Relaxed structures from a DFT study of these cases:
- N on O's site with added H near the interface of amorphous HfO2 on amorphous InGaZn4O7
- N on O's site near the interface of amorphous HfO2 on amorphous InGaZn4O7

They can include metastable forms and reference structures, such as a clean host or a free molecule. Learned potentials proposed many of the starting structures, and made any amorphous part.

A periodic cell (Ga11HHf40In11NO156Zn44), relaxed in r2SCAN:
264
Lattice="11 0 0 0 11 0 0 0 26.5684" pbc="T T T"
O 4.388 8.608 0.14
O 10.948 7.108 0.554
O 2.951 6.464 0.671
In 1.482 2.502 0.846
O 6.775 8.956 0.913
O 9.718 9.487 0.875
Zn 7.346 7.096 1.119
Zn 0.156 10.774 1.054
O 6.185 5.535 1.323
Zn 5.912 1.782 1.425
O 1.289 4.462 1.478
Zn 2.869 8.352 1.469
O 1.871 9.953 1.458
O 5.182 10.968 1.524
In 7.99 10.497 1.591
O 10.862 1.561 2.018
Zn 4.433 5.992 1.972
Zn 3.334 0.047 2.134
Zn 10.164 7.912 2.18
O 7.803 1.425 2.323
O 2.638 1.844 2.47
Zn 5.545 9.123 2.511
O 5.393 3.234 2.56
O 8.9 4.105 2.678
Zn 6.922 4.344 2.712
Ga 9.305 2.343 2.782
O 8.426 7.241 2.785
O 4.253 7.777 2.877
Zn 1.477 5.148 3.227
O 3.457 5.394 3.61
O 0.116 6.475 3.648
O 7.054 9.937 3.581
Zn 0.996 1.819 3.702
In 3.752 3.193 3.747
O 10.278 9.148 3.898
O 4.002 10.557 3.987
In 9.044 5.691 4.121
Zn 5.798 0.235 4.363
O 1.734 3.494 4.445
O 9.981 1.854 4.514
O 2.2 8.317 4.544
Zn 8.221 8.682 4.472
O 7.094 4.854 4.633
Ga 3.635 7.014 4.605
Zn 10.161 10.915 4.705
Ga 0.415 7.924 4.756
O 5.056 2.049 5.025
O 1.278 0.267 5.061
Ga 2.746 10 5.134
Zn 6.412 3.332 5.531
O 8.291 7.173 5.669
O 5.068 7.339 5.711
Zn 1.06 4.663 5.916
O 10.064 4.93 5.853
Zn 9.572 3.042 6.115
Zn 6.546 6.102 6.118
O 8.9 10.338 6.071
O 2.395 6.057 6.268
O 6.014 10.826 6.366
Ga 1.195 1.338 6.604
O 0.106 7.903 6.564
O 7.797 2.372 6.703
Zn 5.386 8.964 6.701
Zn 4.692 1.3 6.76
O 3.303 9.442 6.841
Ga 7.709 0.476 6.895
O 0.484 2.979 6.933
O 5.351 4.453 6.898
O 2.863 1.087 7.345
In 9.484 6.529 7.314
Zn 10.211 9.534 7.343
Zn 3.726 5.281 7.497
Zn 1.985 7.618 7.553
O 0.099 0.285 7.662
O 7.654 5.485 7.955
O 6.371 8.328 8.307
Ga 2.672 10.429 8.384
O 5.216 1.967 8.528
In 6.49 3.668 8.543
O 7.729 0.246 8.708
Zn 0.703 3.871 8.726
O 10.733 5.553 8.721
O 9.418 8.36 8.732
O 3.471 6.873 8.842
O 1.46 9.08 8.815
O 2.66 4.101 8.932
Zn 3.361 2.32 9.265
Ga 0.238 0.918 9.395
Zn 4.65 8.31 9.392
O 4.198 10.206 9.525
Zn 5.785 0.459 9.569
In 6.785 6.479 9.572
O 2.049 0.755 9.774
O 10.713 2.59 9.81
In 7.74 9.326 9.768
O 5.409 4.953 9.96
In 10.947 8.922 10.292
Zn 8.309 1.321 10.393
O 10.115 10.872 10.353
O 7.346 3.054 10.47
In 3.417 5.468 10.473
Ga 10.303 5.882 10.452
O 6.072 8.021 10.821
O 8.455 6.113 10.864
O 6.945 10.93 11.046
O 4.068 1.965 11.138
O 0.522 7.098 11.087
In 3.245 10.867 11.401
O 8.972 8.861 11.485
Zn 8.402 4.262 11.627
O 10.418 4.53 11.721
Zn 10.764 2.605 11.778
Zn 5.802 2.789 11.834
O 1.537 9.758 11.915
O 2.294 4.636 12.083
O 3.735 6.929 12.075
Zn 2.056 7.91 12.145
Zn 9.428 10.622 12.23
O 9.107 1.582 12.278
Zn 2.713 2.729 12.351
Zn 8.325 7.385 12.523
Ga 5.189 8 12.524
O 4.712 9.792 12.553
Zn 6.455 10.797 12.93
H 4.535 0.883 13.043
O 1.049 1.813 12.97
Zn 0.536 5.47 13.059
O 5.094 4.132 13.22
O 6.563 7.096 13.401
O 3.682 0.884 13.507
N 6.359 1.715 13.511
O 8.196 4.125 13.564
Zn 3.468 5.183 13.635
Zn 1.02 10.87 13.7
Ga 8.156 2.247 13.806
O 1.395 7.128 13.782
Zn 6.509 5.154 13.918
O 9.563 6.668 13.865
O 10.203 9.982 13.883
Zn 10.738 8.133 14.33
O 7.17 9.604 14.29
O 2.965 3.17 14.37
O 10.946 4.288 14.635
O 4.51 8.236 14.727
Zn 4.12 10.234 14.732
Hf 4.816 2.381 14.804
O 2.184 9.768 14.888
Hf 1.137 2.714 14.994
O 9.245 1.555 15.151
Hf 9.27 5.254 15.321
Hf 2.567 7.734 15.421
Hf 8.74 10.365 15.375
O 3.08 5.772 15.479
Hf 6.519 7.874 15.519
O 0.934 0.885 15.608
O 7.257 5.925 15.597
O 4.755 0.739 16.035
O 5.105 3.834 16.12
O 8.461 8.37 16.119
O 0.636 7.983 16.153
O 8.178 3.799 16.257
O 7.513 0.495 16.547
O 10.225 10.027 16.645
O 1.859 3.326 16.804
Hf 1.29 10.292 16.869
O 5.388 6.6 17.032
O 5.857 9.145 16.994
O 9.805 6.042 17.098
Hf 8.719 2.099 17.218
Hf 3.37 4.693 17.204
O 2.901 8.8 17.183
Hf 6.614 4.775 17.405
Hf 10.083 8.039 17.467
Hf 5.842 0.104 17.688
O 1.935 0.708 18.081
O 10.257 3.542 18.057
Hf 4.477 7.963 18.19
O 10.144 1.059 18.297
O 7.24 2.883 18.345
O 2.97 6.289 18.369
Hf 0.903 2.32 18.514
O 4.898 4.324 18.549
O 0.34 9.38 18.647
O 7.701 5.864 18.761
O 8.747 8.677 18.926
O 7.486 0.302 19.016
O 4.732 9.902 18.983
O 5.078 1.513 19.216
O 2.32 3.839 19.204
Hf 9.59 5.137 19.19
O 0.244 6.806 19.299
Hf 9.351 10.62 19.57
O 5.617 7.436 19.841
Hf 4.189 3.251 20.111
Hf 1.814 5.684 20.131
Hf 7.211 2.008 20.329
Hf 7.656 7.689 20.303
O 8.655 3.655 20.385
Hf 1.066 8.804 20.395
O 0.633 2.01 20.513
O 2.389 10.333 20.577
Hf 4.353 10.988 20.577
O 10.948 4.672 20.749
O 2.708 7.575 20.693
O 8.983 1.136 20.849
O 8.973 6.409 20.962
O 5.897 3.427 21.124
O 10.867 10.36 21.057
O 3.333 1.686 21.201
O 3.556 4.996 21.221
O 8.344 9.525 21.291
O 6.161 0.529 21.437
Hf 10.014 2.757 21.573
Hf 4.685 7.377 21.686
Hf 1.578 0.74 21.858
O 4.701 9.449 21.901
O 10.954 7.984 22.057
O 6.702 7.989 22.167
O 1.389 5.918 22.34
Hf 10.197 5.907 22.505
O 5.75 5.885 22.647
O 7.848 2.538 22.674
Hf 6.592 10.041 22.718
O 1.71 3.218 22.941
Hf 9.886 9.866 22.856
O 10.829 1.154 22.953
Hf 6.537 4.068 22.994
O 1.615 9.724 23.012
O 10.29 3.944 23.215
Hf 2.928 4.647 23.163
O 3.574 7.281 23.383
O 8.268 5.481 23.465
Hf 1.547 7.707 23.453
O 4.614 3.475 23.636
O 8.281 10.882 23.568
O 2.368 0.978 23.796
O 8.843 8.252 23.777
Hf 7.101 7.079 24.106
O 5.723 0.591 24.236
Hf 0.523 2.461 24.501
O 10.959 6.725 24.477
O 6.062 8.892 24.51
Hf 7.751 1.5 24.663
O 10.767 9.684 24.753
Hf 4.064 1.872 24.859
Zn 9.129 4.138 24.917
O 2.454 5.663 24.871
O 7.176 3.569 24.987
Hf 1.837 10.421 25.018
O 9.537 2.09 25.121
O 5.595 6.106 25.262
O 2.138 8.4 25.284
Hf 3.903 7.147 25.487
O 2.391 2.915 25.575
Hf 9.85 8.097 25.648
O 10.975 4.106 25.744
O 3.663 0.019 25.779
O 8.185 7.004 25.916
O 0.815 0.88 26.056
Hf 5.559 10.173 26.073
O 7.285 0.384 26.324
Zn 5.905 4.391 26.284
O 5.104 2.594 26.382
Hf 1.089 5.634 26.417

A periodic cell (Ga11HHf40In11NO156Zn44), relaxed in r2SCAN:
264
Lattice="11 0 0 0 11 0 0 0 26.5684" pbc="T T T"
O 4.362 8.598 0.092
O 10.933 7.103 0.545
O 2.935 6.436 0.634
In 1.471 2.515 0.824
O 6.74 8.94 0.907
O 9.694 9.481 0.883
Zn 0.11 10.789 1.045
Zn 7.333 7.091 1.106
O 6.167 5.534 1.321
O 1.856 9.96 1.331
Zn 5.903 1.763 1.415
O 1.268 4.468 1.45
Zn 2.844 8.344 1.423
O 5.164 10.952 1.513
In 7.957 10.476 1.592
O 10.853 1.561 2.014
Zn 4.412 5.994 1.957
Zn 3.308 0.035 2.093
Zn 10.15 7.908 2.172
O 7.792 1.409 2.32
O 2.623 1.835 2.439
Zn 5.509 9.111 2.508
O 5.399 3.21 2.565
O 8.899 4.097 2.653
Zn 6.923 4.338 2.686
Ga 9.292 2.333 2.774
O 8.414 7.23 2.772
O 4.197 7.776 2.845
Zn 1.462 5.146 3.202
O 3.445 5.38 3.584
O 0.11 6.484 3.626
O 7.028 9.916 3.575
Zn 0.984 1.806 3.696
In 3.734 3.179 3.721
O 10.258 9.152 3.898
O 3.971 10.553 3.955
In 9.048 5.68 4.101
Zn 5.77 0.211 4.36
O 1.717 3.489 4.413
O 9.958 1.848 4.51
O 2.182 8.323 4.545
Zn 8.203 8.666 4.458
O 7.103 4.84 4.608
Ga 3.6 6.994 4.604
Ga 0.398 7.926 4.749
Zn 10.139 10.912 4.724
O 5.021 2.025 5.018
O 1.27 0.268 5.07
Ga 2.742 9.999 5.136
Zn 6.368 3.322 5.449
O 8.289 7.161 5.651
O 5.068 7.349 5.655
O 10.069 4.926 5.831
Zn 1.067 4.657 5.897
Zn 9.573 3.041 6.099
Zn 6.533 6.107 6.072
O 8.9 10.342 6.104
O 2.415 6.049 6.223
O 6.012 10.814 6.353
Ga 1.194 1.327 6.622
O 0.105 7.892 6.558
O 7.777 2.381 6.717
Zn 5.376 8.943 6.713
Zn 4.694 1.277 6.77
O 5.362 4.457 6.846
O 3.317 9.449 6.838
Ga 7.691 0.457 6.929
O 0.486 2.978 6.914
In 9.49 6.534 7.3
O 2.864 1.083 7.363
Zn 10.238 9.537 7.37
Zn 3.742 5.27 7.489
Zn 2.003 7.625 7.528
O 0.081 0.309 7.686
O 7.668 5.469 7.918
O 6.353 8.281 8.294
In 6.619 3.604 8.379
Ga 2.691 10.424 8.407
O 5.241 1.982 8.509
O 7.683 0.245 8.741
Zn 0.662 3.843 8.715
O 10.668 5.501 8.715
O 9.409 8.353 8.731
O 3.462 6.845 8.788
O 1.434 9.099 8.762
O 2.619 4.096 8.925
Zn 3.358 2.324 9.269
Ga 0.258 0.903 9.432
Zn 4.648 8.254 9.43
In 6.811 6.423 9.548
O 4.218 10.176 9.547
Zn 5.754 0.541 9.691
O 2.076 0.755 9.802
O 10.686 2.57 9.825
In 7.728 9.32 9.773
O 5.358 4.902 9.877
In 10.961 8.908 10.297
Zn 8.299 1.326 10.442
O 7.418 3.106 10.408
O 10.081 10.88 10.354
In 3.288 5.471 10.465
Ga 10.299 5.852 10.46
O 6.18 7.98 10.792
O 8.448 6.052 10.892
O 0.583 7.039 10.983
O 4.211 2.041 11.08
O 6.961 10.933 11.11
Zn 5.575 3.48 11.256
In 3.3 10.794 11.426
O 8.992 8.822 11.482
Zn 8.443 4.222 11.723
Zn 10.74 2.613 11.78
O 10.458 4.54 11.762
O 3.756 7.085 11.76
O 1.475 9.705 11.808
Zn 2.054 7.901 12.096
O 2.421 4.527 12.197
Zn 9.43 10.587 12.217
O 9.093 1.534 12.407
Zn 2.89 2.485 12.488
Zn 8.385 7.335 12.54
Ga 5.251 7.915 12.451
O 4.781 9.685 12.573
H 6.006 2.098 12.885
O 0.977 1.958 13.021
O 5.288 4.328 12.966
Zn 6.397 10.731 12.977
Zn 0.673 5.356 13.095
O 3.157 0.582 13.329
O 6.607 7.146 13.444
Zn 1.213 10.911 13.62
N 6.354 1.597 13.702
O 8.259 4.015 13.655
O 1.485 7.072 13.718
Zn 3.627 4.905 13.767
O 10.285 9.879 13.821
Ga 8.168 2.168 13.94
O 9.581 6.617 13.912
Zn 6.613 5.147 13.985
Zn 10.858 8.021 14.334
O 7.21 9.686 14.431
O 3.247 2.969 14.472
Zn 3.943 10.162 14.515
O 0.018 4.264 14.742
O 4.49 8.225 14.834
Hf 1.309 2.721 14.964
O 1.987 9.629 14.959
Hf 5.042 2.147 15.248
Hf 8.994 10.156 15.304
O 8.88 1.226 15.417
O 3.08 5.706 15.445
Hf 9.368 5.274 15.459
Hf 2.539 7.667 15.454
Hf 6.551 7.918 15.55
O 7.322 5.954 15.624
O 0.912 0.974 15.666
O 4.393 0.439 16.071
O 5.118 4.013 16.06
O 0.615 7.475 16.158
O 8.538 8.309 16.163
O 8.232 3.811 16.315
O 10.488 9.78 16.528
O 6.533 1.739 16.597
O 1.88 3.4 16.823
Hf 1.416 10.399 16.939
O 5.402 6.657 17.024
O 5.977 9.21 17.065
Hf 3.384 4.745 17.213
O 2.837 8.808 17.227
O 9.731 5.953 17.34
Hf 8.6 2.095 17.388
Hf 6.591 4.85 17.363
Hf 10.264 7.934 17.582
Hf 5.749 0.172 17.666
O 2.095 0.825 18.121
O 10.258 0.971 18.114
O 10.144 3.42 18.229
Hf 4.487 8.033 18.168
O 3.026 6.34 18.379
O 7.694 0.463 18.528
Hf 0.933 2.368 18.453
O 4.917 4.293 18.52
O 7.55 3.347 18.697
O 0.377 9.548 18.689
O 7.522 6.043 18.808
O 8.816 8.761 18.896
O 4.627 9.994 18.949
O 2.322 3.897 19.198
O 5.207 1.572 19.274
Hf 9.151 4.885 19.294
O 0.462 7.096 19.339
Hf 9.497 10.656 19.492
O 5.57 7.576 19.842
Hf 4.166 3.292 20.106
Hf 1.792 5.74 20.114
Hf 7.657 7.755 20.216
O 0.742 1.999 20.449
Hf 1.095 8.824 20.425
Hf 7.192 2.115 20.515
Hf 4.385 0.015 20.597
O 9.052 1.308 20.648
O 10.89 4.719 20.628
O 2.435 10.364 20.626
O 2.723 7.59 20.79
O 8.552 3.794 20.922
O 8.984 6.47 20.866
O 5.843 3.533 21.147
O 10.88 10.402 21.064
O 3.4 1.707 21.238
O 3.517 4.987 21.234
O 6.282 0.442 21.318
O 8.375 9.603 21.263
Hf 10.211 2.783 21.54
Hf 4.686 7.433 21.705
Hf 1.623 0.754 21.879
O 4.729 9.499 21.936
O 6.747 7.999 22.125
O 10.939 7.989 22.062
O 1.338 5.883 22.314
Hf 10.14 5.915 22.45
O 7.518 2.363 22.72
O 5.723 5.934 22.661
Hf 6.665 10.015 22.693
O 1.631 3.141 22.842
O 10.81 1.188 22.897
Hf 9.914 9.864 22.855
Hf 6.514 4.112 23.024
O 1.555 9.722 23.036
Hf 2.852 4.582 23.134
O 10.279 3.954 23.204
O 8.252 5.494 23.435
O 3.574 7.35 23.399
Hf 1.537 7.678 23.442
O 4.576 3.499 23.646
O 8.304 10.877 23.591
O 2.352 0.958 23.822
O 8.846 8.254 23.755
Hf 7.099 7.096 24.096
O 5.691 0.574 24.23
Hf 0.478 2.445 24.504
O 10.934 6.717 24.464
O 6.091 8.894 24.49
Hf 7.693 1.494 24.659
O 2.415 5.67 24.805
O 10.733 9.72 24.788
Hf 4.055 1.863 24.854
Zn 9.123 4.151 24.916
O 7.193 3.6 25.001
O 9.506 2.088 25.073
Hf 1.817 10.397 25.062
O 5.596 6.101 25.257
O 2.082 8.368 25.291
O 2.367 2.943 25.523
Hf 3.892 7.122 25.462
Hf 9.844 8.097 25.638
O 10.954 4.099 25.736
O 3.646 0.031 25.797
O 8.177 7.009 25.903
O 0.79 0.902 26.051
Hf 5.54 10.163 26.053
O 7.247 0.376 26.331
Zn 5.899 4.393 26.287
O 5.101 2.593 26.37
Hf 1.071 5.643 26.384

A periodic cell (Ga11HHf40In11NO156Zn44, charge +2), relaxed in r2SCAN:
264
Lattice="11 0 0 0 11 0 0 0 26.5684" pbc="T T T"
O 4.434 8.621 0.079
O 10.974 7.136 0.542
O 2.987 6.472 0.627
In 1.488 2.545 0.842
O 6.79 8.985 0.909
O 9.735 9.509 0.881
Zn 0.144 10.826 1.039
Zn 7.352 7.123 1.106
O 1.917 10.013 1.238
O 6.187 5.563 1.305
Zn 2.89 8.389 1.38
Zn 5.889 1.815 1.464
O 1.299 4.505 1.469
O 5.187 10.991 1.508
In 7.999 10.525 1.588
O 10.857 1.593 2.014
Zn 4.423 5.992 1.96
Zn 3.33 0.07 2.117
Zn 10.163 7.917 2.182
O 7.79 1.46 2.283
O 2.616 1.857 2.475
Zn 5.549 9.155 2.488
O 5.362 3.279 2.583
O 8.888 4.135 2.669
Zn 6.914 4.374 2.697
Ga 9.291 2.372 2.765
O 8.416 7.258 2.785
O 4.234 7.819 2.818
Zn 1.448 5.178 3.236
O 3.433 5.44 3.608
O 7.04 9.964 3.582
Zn 0.968 1.835 3.722
O 0.087 6.504 3.656
In 3.709 3.217 3.755
O 10.249 9.169 3.919
O 3.948 10.564 3.985
In 9.028 5.703 4.128
Zn 5.749 0.21 4.392
O 1.694 3.526 4.445
Zn 8.186 8.668 4.439
O 9.932 1.869 4.504
Ga 3.634 7.091 4.532
O 7.075 4.865 4.628
O 2.172 8.344 4.554
Zn 10.103 10.935 4.717
Ga 0.385 7.942 4.783
O 4.998 2.042 5.038
O 1.244 0.293 5.099
Ga 2.709 10.025 5.171
Zn 6.338 3.346 5.461
O 8.247 7.186 5.677
O 5.027 7.381 5.689
Zn 1.006 4.653 5.945
O 10.013 4.935 5.875
Zn 9.526 3.039 6.101
Zn 6.499 6.13 6.089
O 8.868 10.402 6.119
O 2.301 6.057 6.318
O 5.963 10.821 6.393
O 0.057 7.927 6.588
Ga 1.15 1.316 6.667
O 7.734 2.392 6.748
Zn 4.645 1.293 6.783
Zn 5.323 8.962 6.758
O 0.406 2.95 6.949
O 5.342 4.486 6.88
O 3.238 9.468 6.892
Ga 7.641 0.474 6.958
In 9.44 6.544 7.328
O 2.826 1.107 7.424
Zn 3.676 5.253 7.43
Zn 10.136 9.538 7.36
Zn 1.948 7.615 7.572
O 0.122 0.22 7.752
O 7.612 5.5 7.99
In 6.602 3.607 8.393
O 6.31 8.308 8.362
O 5.215 1.997 8.53
Ga 2.611 10.414 8.481
Zn 0.605 3.855 8.742
O 7.645 0.22 8.776
O 10.652 5.551 8.762
O 3.507 6.86 8.832
O 9.356 8.37 8.764
O 2.577 4.096 8.858
O 1.465 9.002 8.929
Zn 3.279 2.311 9.183
Zn 4.597 8.342 9.449
Ga 0.199 0.893 9.476
Zn 5.728 0.498 9.631
In 6.692 6.405 9.619
O 4.167 10.232 9.599
O 1.999 0.728 9.85
In 7.646 9.304 9.815
O 10.64 2.564 9.853
O 5.332 4.821 10.069
In 10.86 8.909 10.309
O 7.398 3.059 10.389
In 3.285 5.47 10.391
O 10.045 10.877 10.447
Zn 8.274 1.301 10.469
Ga 10.182 5.872 10.479
O 8.345 6.064 10.941
O 6.009 7.944 10.873
O 4.008 2.027 11.054
O 0.385 7.095 11.182
O 6.869 10.988 11.167
Zn 5.58 3.217 11.271
O 8.867 8.828 11.516
In 3.283 10.98 11.526
Zn 8.338 4.197 11.72
O 10.332 4.504 11.741
Zn 10.682 2.584 11.819
O 2.219 4.606 11.965
O 1.553 9.802 12
O 3.635 6.852 12.113
Zn 1.986 7.944 12.162
Zn 2.682 2.737 12.297
Zn 9.281 10.575 12.292
O 9.025 1.553 12.463
O 4.676 9.69 12.54
Zn 8.197 7.371 12.593
Ga 5.117 7.88 12.559
O 1.021 1.821 12.967
Zn 6.365 10.704 13.028
Zn 0.275 5.567 13.071
O 5.465 3.518 13.174
O 6.417 6.866 13.443
O 3.715 0.886 13.609
Zn 3.03 5.389 13.575
O 8.193 4.012 13.665
Zn 0.958 10.879 13.698
O 1.401 7.065 13.803
O 9.547 6.633 13.871
O 10.118 9.95 13.942
Zn 6.407 4.946 14.039
Ga 8.25 2.19 14.087
O 2.96 3.35 14.236
O 7.253 9.333 14.177
Zn 10.732 8.115 14.359
Zn 3.904 10.125 14.402
N 6.62 1.181 14.462
Hf 4.738 2.344 14.678
O 10.915 4.235 14.656
O 4.447 8.227 14.739
Hf 1.194 2.739 14.936
O 2.037 9.707 14.938
Hf 9.243 5.204 15.348
Hf 8.68 10.248 15.406
O 9.26 1.395 15.467
O 3.079 5.795 15.473
Hf 2.53 7.737 15.535
Hf 6.485 7.792 15.507
O 0.974 0.918 15.6
O 7.258 5.849 15.631
O 6.91 0.53 15.774
O 5.127 3.874 16.023
O 0.596 7.864 16.173
O 8.419 8.29 16.176
O 8.236 3.7 16.297
O 4.404 0.999 16.423
O 10.196 9.932 16.655
O 1.957 3.326 16.75
O 5.851 9.175 16.925
Hf 1.243 10.357 16.901
H 3.556 1.031 16.959
O 5.379 6.611 17.031
O 9.789 5.952 17.128
Hf 3.453 4.714 17.153
O 2.866 8.851 17.246
Hf 8.908 2.111 17.417
Hf 6.672 4.741 17.43
Hf 10.096 7.955 17.498
Hf 5.88 0.115 17.623
O 2.219 0.755 17.974
O 7.87 0.333 18.189
O 10.521 0.946 18.186
O 10.315 3.468 18.18
Hf 4.495 7.993 18.189
O 3.012 6.322 18.324
Hf 1.073 2.321 18.472
O 7.377 2.984 18.461
O 4.961 4.307 18.513
O 0.35 9.379 18.685
O 7.714 5.91 18.781
O 8.761 8.702 18.896
O 4.818 9.972 18.941
O 5.292 1.55 19.244
O 2.402 3.884 19.154
Hf 9.614 5.177 19.229
O 0.24 6.776 19.219
Hf 9.52 10.581 19.457
O 5.646 7.503 19.823
Hf 4.227 3.316 20.112
Hf 1.856 5.724 20.084
Hf 7.702 7.715 20.283
Hf 7.231 2.184 20.426
Hf 1.17 8.881 20.43
O 9.046 1.267 20.489
O 0.78 2.035 20.466
O 8.691 3.804 20.521
Hf 4.461 0.04 20.561
O 2.777 7.609 20.64
O 2.479 10.399 20.561
O 0.039 4.676 20.716
O 9.059 6.472 20.945
O 10.939 10.436 21.026
O 5.912 3.565 21.138
O 3.45 1.724 21.196
O 3.574 5.01 21.195
O 8.442 9.595 21.215
O 6.339 0.504 21.313
Hf 10.15 2.794 21.488
Hf 4.745 7.448 21.685
Hf 1.666 0.788 21.878
O 4.774 9.52 21.89
O 0.024 8.034 22.026
O 6.779 8.047 22.134
O 1.429 5.957 22.311
Hf 10.24 5.926 22.509
O 7.798 2.531 22.604
O 5.805 5.955 22.616
Hf 6.69 10.078 22.698
Hf 9.974 9.896 22.834
O 10.858 1.207 22.872
O 1.745 3.207 22.888
Hf 6.582 4.143 23.023
O 1.65 9.761 22.998
Hf 2.937 4.659 23.137
O 10.326 3.959 23.162
O 3.615 7.342 23.36
O 8.315 5.515 23.466
Hf 1.585 7.736 23.457
O 8.366 10.934 23.516
O 4.648 3.537 23.636
O 8.9 8.3 23.747
O 2.377 1.007 23.825
Hf 7.162 7.135 24.097
O 5.781 0.63 24.168
Hf 0.556 2.471 24.483
O 10.98 6.754 24.452
O 6.132 8.934 24.478
Hf 7.775 1.515 24.644
O 2.468 5.702 24.822
O 10.815 9.728 24.751
Hf 4.103 1.921 24.856
Zn 9.184 4.153 24.899
O 7.235 3.588 24.972
O 9.577 2.112 25.065
Hf 1.887 10.442 25.081
O 5.652 6.116 25.22
O 2.165 8.408 25.284
Hf 3.95 7.146 25.453
O 2.433 2.956 25.565
Hf 9.889 8.145 25.647
O 3.733 0.062 25.747
O 0.022 4.129 25.706
O 8.214 7.071 25.906
O 0.835 0.933 26.046
Hf 5.606 10.195 26.048
O 7.341 0.372 26.277
Zn 5.954 4.414 26.273
O 5.167 2.61 26.371
Hf 1.121 5.667 26.401
